Relaxed structures from a DFT study of an ordered monolayer of the thiol C12H10S (R-SH → RS* + H*, R = biphenyl-4-yl, H* on a surface anion) on bare monoclinic HfO2(-111)

They can include metastable forms, forms that only their symmetry keeps from distorting, and reference structures, such as a clean host or a free molecule. Many lattices were held, and may come from another functional. Learned potentials proposed many of the starting structures, and made any amorphous part.

A slab (24 C, 20 H, 12 Hf, 24 O and 2 S atoms), relaxed in rev-vdW-DF2 with the first 12 atoms held:
82
Lattice="6.2653 3.6776 0 -5.6051 3.6776 0 0 0 36" pbc="T T F"
O -3.946 3.174 1
O 4.985 4.093 1.448
O -1.22 4.177 1.553
Hf -2.428 2.306 1.904
O 2.559 4.306 1.949
O 1.771 1.988 2.135
Hf 3.791 2.556 2.16
Hf 0.645 3.773 2.445
Hf -5.026 3.994 2.425
O 0.221 5.776 2.943
O -0.571 2.208 3.154
O -3.358 3.061 3.492
O 3.734 2.909 4.127
O 1.033 3.85 4.5
O 0.233 0.273 4.736
Hf -0.118 5.706 5.045
O -1.39 4.102 5.205
Hf -0.282 2.258 5.292
Hf -3.341 3.5 5.487
O -2.213 1.678 5.57
Hf 2.768 3.792 5.747
O 1.791 1.828 6.043
O 1.63 5.603 6.273
O 4.471 2.876 6.617
O -0.223 2.73 7.316
O -2.985 3.551 7.643
O 2.434 3.702 7.857
Hf 1.5 1.723 8.171
O 0.202 0.146 8.276
Hf 2.013 5.684 8.467
Hf 4.502 3.239 8.588
O 0.074 5.077 8.706
Hf -1.24 3.501 8.893
O -2.273 1.56 9.2
O -2.335 5.37 9.252
O 0.433 2.516 9.829
H 0.306 1.819 10.515
S 1.408 6.823 10.823
H -2.857 4.359 11.54
S -1.496 4.459 11.615
H 3.273 4.696 11.822
C 1.646 6.016 12.382
C 2.622 5.037 12.634
H 0.319 2.371 12.719
H 5.634 3.479 13.244
C -1.314 3.705 13.219
C 0.822 6.431 13.442
C -0.332 2.755 13.51
C 2.805 4.547 13.929
H -2.9 4.935 14.014
H 3.602 3.819 14.116
C -2.125 4.199 14.248
C 1.013 5.938 14.725
C -0.163 2.314 14.825
H 0.609 1.571 15.045
C 2.032 5.012 15.007
H 0.339 6.254 15.526
C -1.935 3.767 15.552
H 2.622 2.514 15.901
C -0.938 2.833 15.873
H -2.58 4.143 16.348
C 2.268 4.576 16.4
C 2.564 3.241 16.712
H 5.672 4.015 16.913
H -4.268 2.871 17.244
C -0.725 2.455 17.286
C 2.19 5.496 17.461
C -0.544 1.12 17.672
C 2.727 2.829 18.034
H -0.802 4.494 17.991
H 2.893 1.774 18.262
C -0.722 3.444 18.283
C 2.396 5.096 18.779
C -0.379 0.78 19.014
C 2.65 3.756 19.074
H 0.387 7.085 19.294
C -0.56 3.106 19.625
H 2.373 5.838 19.581
C -0.388 1.771 19.997
H 2.788 3.434 20.108
H -0.545 3.894 20.383
H -0.264 1.504 21.049

A slab (24 C, 20 H, 12 Hf, 24 O and 2 S atoms), relaxed in rev-vdW-DF2 with the first 12 atoms held:
82
Lattice="6.2653 3.6776 0 -5.6051 3.6776 0 0 0 36" pbc="T T F"
O -3.946 3.174 1
O 4.985 4.093 1.448
O -1.22 4.177 1.553
Hf -2.428 2.306 1.904
O 2.559 4.306 1.949
O 1.771 1.988 2.135
Hf 3.791 2.556 2.16
Hf 0.645 3.773 2.445
Hf -5.026 3.994 2.425
O 0.221 5.776 2.943
O -0.571 2.208 3.154
O -3.358 3.061 3.492
O 3.731 2.9 4.129
O 1.037 3.855 4.504
O 0.228 0.275 4.74
Hf -0.107 5.701 5.026
O -1.389 4.101 5.197
Hf -0.29 2.264 5.312
Hf -3.342 3.512 5.488
O -2.22 1.675 5.58
Hf 2.76 3.786 5.752
O 1.768 1.828 6.059
O 1.625 5.615 6.287
O 4.491 2.855 6.601
O -0.225 2.756 7.341
O -2.993 3.596 7.625
O 2.406 3.677 7.84
Hf 1.482 1.739 8.219
Hf 4.519 3.201 8.541
O -5.361 3.799 8.496
Hf 2.048 5.679 8.461
O -2.156 1.494 8.934
Hf -1.294 3.516 8.927
O 0.124 5.105 8.891
O -2.33 5.396 9.291
O 0.398 2.572 9.874
H 0.308 2.004 10.672
S -3.243 2.758 10.812
H 5.789 3.717 11.209
C 0.163 0.372 12.033
C -4.059 3.793 11.991
S 0.472 4.424 12.363
H 1.459 3.501 12.459
H -1.509 1.115 13.149
H -2.21 4.037 13.064
C -3.289 4.213 13.087
C -0.427 0.957 13.158
H -1.361 6.06 13.761
C 0.425 4.878 14.062
C 1.72 1.088 14.214
C 0.329 1.275 14.303
C -0.637 5.688 14.49
H -2.15 2.411 14.695
H 2.225 3.852 14.687
C 1.374 4.463 15.004
H -3.242 5.034 15.054
C -0.288 1.721 15.572
C -1.577 2.276 15.615
C -0.781 6.013 15.831
H 4.009 3 16.13
C 1.209 4.776 16.349
H 1.387 1.118 16.812
C 0.395 1.573 16.796
C -2.145 2.677 16.824
H -3.154 3.095 16.821
C 0.12 5.54 16.801
H 1.935 4.388 17.069
C -0.172 1.97 18.003
C -1.449 2.533 18.025
H 3.38 2.406 18.085
C -0.073 5.857 18.23
C -1.352 6.146 18.741
H 2.022 5.684 18.761
H 0.381 1.825 18.935
H -1.893 2.859 18.97
C 1.013 5.898 19.123
C 4.071 2.818 20.078
H 3.066 3.043 20.445
C 0.832 6.24 20.463
C -0.441 6.55 20.947
H 1.696 6.276 21.131
H 5.024 3.147 21.994

A slab (24 C, 20 H, 12 Hf, 24 O and 2 S atoms), relaxed in rev-vdW-DF2 with the first 12 atoms held:
82
Lattice="6.2653 3.6776 0 -5.6051 3.6776 0 0 0 36" pbc="T T F"
O -3.946 3.174 1
O 4.985 4.093 1.448
O -1.22 4.177 1.553
Hf -2.428 2.306 1.904
O 2.559 4.306 1.949
O 1.771 1.988 2.135
Hf 3.791 2.556 2.16
Hf 0.645 3.773 2.445
Hf -5.026 3.994 2.425
O 0.221 5.776 2.943
O -0.571 2.208 3.154
O -3.358 3.061 3.492
O 3.726 2.896 4.12
O 1.027 3.832 4.502
O 0.241 0.286 4.74
Hf -0.112 5.703 5.027
O -1.378 4.099 5.25
Hf -0.279 2.255 5.326
O -2.216 1.677 5.549
Hf -3.333 3.494 5.49
Hf 2.764 3.801 5.73
O 1.81 1.82 6.086
O 1.626 5.612 6.236
O 4.475 2.901 6.568
O -0.252 2.632 7.378
O -2.976 3.465 7.701
O 2.498 3.765 7.847
Hf 1.465 1.683 8.192
O 0.175 0.124 8.292
Hf 4.499 3.173 8.525
O 0.03 5.087 8.521
Hf 1.967 5.691 8.475
Hf -1.215 3.59 9
O -2.349 5.4 9.201
O 3.988 5.149 9.463
O 0.501 2.575 9.808
H -2.313 1.531 10.449
H 0.66 2.404 10.756
S 1.516 6.654 10.771
S -1.491 4.252 11.449
H 2.218 3.799 11.574
C 2.15 5.874 12.224
H -0.655 1.447 12.406
C 2.377 4.498 12.403
C -0.782 3.565 12.906
C -0.525 2.212 13.181
H -3.987 4.132 13.163
C -3.903 3.055 13.314
C 2.721 3.994 13.664
H -0.77 5.553 13.739
H 2.824 2.912 13.79
C -0.631 4.491 13.959
C -0.201 1.803 14.481
C -3.581 2.547 14.558
H -0.072 0.737 14.684
C 2.835 4.846 14.774
C -0.336 4.07 15.243
H -3.402 3.231 15.388
C -0.135 2.713 15.544
H 4.612 2.967 15.628
H -0.235 4.8 16.046
C 3.078 4.376 16.153
C 4.028 3.389 16.447
H -3.864 4.669 16.543
C 0.083 2.305 16.948
H 1.631 5.734 17.016
C 2.371 4.955 17.222
C 1.074 1.383 17.313
H -1.5 3.572 17.698
C 4.266 2.992 17.763
C -0.71 2.865 17.967
H -0.576 5.917 17.981
C 2.587 4.542 18.534
C 1.258 1.016 18.646
C 3.539 3.559 18.81
H -3.562 3.978 18.906
C -0.522 2.506 19.299
H 2.005 4.988 19.345
C 0.46 1.575 19.646
H 3.719 3.239 19.839
H -1.161 2.942 20.073
H 0.605 1.288 20.69

A slab (12 C, 10 H, 12 Hf, 24 O and 1 S atoms), relaxed in rev-vdW-DF2 with the first 12 atoms held:
59
Lattice="6.2653 3.6776 0 -5.6051 3.6776 0 0 0 36" pbc="T T F"
O -3.946 3.174 1
O 4.985 4.093 1.448
O -1.22 4.177 1.553
Hf -2.428 2.306 1.904
O 2.559 4.306 1.949
O 1.771 1.988 2.135
Hf 3.791 2.556 2.16
Hf 0.645 3.773 2.445
Hf -5.026 3.994 2.425
O 0.221 5.776 2.943
O -0.571 2.208 3.154
O -3.358 3.061 3.492
O 3.73 2.899 4.131
O 1.037 3.855 4.504
O 0.228 0.273 4.74
Hf -0.109 5.699 5.028
O -1.392 4.101 5.198
Hf -0.292 2.262 5.307
Hf -3.345 3.509 5.49
O -2.223 1.673 5.577
Hf 2.759 3.784 5.756
O 1.767 1.826 6.06
O 1.622 5.612 6.295
O 4.494 2.857 6.607
O -0.229 2.757 7.33
O -3.003 3.589 7.623
O 2.403 3.675 7.842
Hf 1.474 1.742 8.22
O -5.356 3.796 8.517
Hf 2.053 5.673 8.468
Hf 4.523 3.199 8.55
O -2.158 1.487 8.942
Hf -1.299 3.514 8.916
O 0.125 5.106 8.91
O -2.334 5.391 9.281
O 0.373 2.581 9.86
H 0.247 1.981 10.626
S -3.224 2.777 10.84
H 0.239 6.738 11.579
C -4.086 4.005 11.772
C 0.133 0.232 11.997
H -2.31 5.161 12.199
C 2.214 1.407 12.339
C -0.536 1.202 12.746
H -1.621 1.129 12.856
C 1.542 2.37 13.084
C 0.153 2.297 13.301
H 2.116 3.187 13.527
H 0.796 4.941 13.522
C -0.547 3.334 14.089
C -0.072 4.659 14.124
H -2.083 2.002 14.842
C -1.697 3.025 14.84
C -0.708 5.629 14.9
H -0.315 6.649 14.909
C -2.336 3.996 15.608
C -1.84 5.301 15.649
H -3.226 3.73 16.185
H 3.266 2.382 16.257

A slab (12 C, 10 H, 12 Hf, 24 O and 1 S atoms), relaxed in rev-vdW-DF2 with the first 12 atoms held:
59
Lattice="6.2653 3.6776 0 -5.6051 3.6776 0 0 0 36" pbc="T T F"
O -3.946 3.174 1
O 4.985 4.093 1.448
O -1.22 4.177 1.553
Hf -2.428 2.306 1.904
O 2.559 4.306 1.949
O 1.771 1.988 2.135
Hf 3.791 2.556 2.16
Hf 0.645 3.773 2.445
Hf -5.026 3.994 2.425
O 0.221 5.776 2.943
O -0.571 2.208 3.154
O -3.358 3.061 3.492
O 3.731 2.898 4.133
O 1.038 3.858 4.506
O 0.226 0.269 4.742
Hf -0.112 5.7 5.033
O -1.394 4.101 5.196
Hf -0.292 2.262 5.302
Hf -3.344 3.506 5.486
O -2.223 1.671 5.569
Hf 2.763 3.781 5.763
O 1.767 1.824 6.05
O 1.623 5.609 6.302
O 4.494 2.854 6.621
O -0.223 2.764 7.323
O -3.012 3.589 7.615
O 2.388 3.669 7.85
Hf 1.468 1.736 8.197
O -5.357 3.79 8.518
Hf 2.06 5.672 8.463
Hf 4.519 3.198 8.571
O -2.151 1.494 8.866
Hf -1.302 3.511 8.904
O 0.14 5.089 8.94
O -2.344 5.371 9.238
O 0.354 2.528 9.896
H 0.158 1.857 10.582
S -3.286 3.076 10.867
H 1.985 3.982 11.009
C 2.922 4.066 11.572
C 3.592 5.296 11.667
H 2.872 1.99 12.134
C 3.405 2.94 12.241
C -1.494 1.684 12.431
H -0.972 2.64 12.539
C 4.563 3.005 13.033
C 5.246 4.234 13.098
H 1.519 5.879 13.506
H -0.123 0.646 13.718
C -0.59 5.522 13.829
C 0.778 5.254 14.01
H -2.596 4.88 14.337
C -1.526 4.679 14.456
C 1.197 4.178 14.793
H 2.266 3.978 14.906
C -1.107 3.61 15.247
C 0.256 3.355 15.419
H -1.85 2.969 15.73
H 0.585 2.518 16.04

A slab (12 C, 10 H, 12 Hf, 24 O and 1 S atoms), relaxed in rev-vdW-DF2 with the first 12 atoms held:
59
Lattice="6.2653 3.6776 0 -5.6051 3.6776 0 0 0 36" pbc="T T F"
O -3.946 3.174 1
O 4.985 4.093 1.448
O -1.22 4.177 1.553
Hf -2.428 2.306 1.904
O 2.559 4.306 1.949
O 1.771 1.988 2.135
Hf 3.791 2.556 2.16
Hf 0.645 3.773 2.445
Hf -5.026 3.994 2.425
O 0.221 5.776 2.943
O -0.571 2.208 3.154
O -3.358 3.061 3.492
O 3.734 2.904 4.132
O 1.04 3.86 4.505
O 0.226 0.271 4.742
Hf -0.111 5.702 5.033
O -1.392 4.1 5.183
Hf -0.292 2.265 5.305
Hf -3.341 3.512 5.485
O -2.219 1.672 5.576
Hf 2.766 3.781 5.759
O 1.766 1.831 6.045
O 1.628 5.612 6.295
O 4.479 2.83 6.623
O -0.22 2.784 7.327
O -2.987 3.61 7.609
O 2.393 3.678 7.85
Hf 1.476 1.74 8.193
O -5.369 3.804 8.405
Hf 2.058 5.689 8.437
Hf 4.523 3.216 8.57
O -2.143 1.512 8.846
Hf -1.293 3.519 8.916
O 0.147 5.123 8.987
O -2.347 5.385 9.274
O 0.373 2.52 9.883
H 0.911 2.957 10.575
S -3.353 3.066 10.823
H -1.007 1.356 11.361
C 3.097 5.135 11.552
C 4.36 4.54 11.742
H 0.978 4.889 11.917
C 1.973 4.451 12.05
C 4.484 3.343 12.443
H -0.117 6.607 12.568
C 2.108 3.254 12.759
C 3.37 2.676 12.992
H 1.208 2.793 13.175
H -4.086 4.383 13.444
C -2.077 5.119 13.794
C -3.132 4.199 13.943
C -0.857 4.824 14.432
H -0.031 5.537 14.379
C -2.964 3.024 14.673
H 2.474 5.991 14.753
C -0.688 3.646 15.159
C -1.739 2.734 15.278
H 0.27 3.444 15.646
H -1.606 1.808 15.84
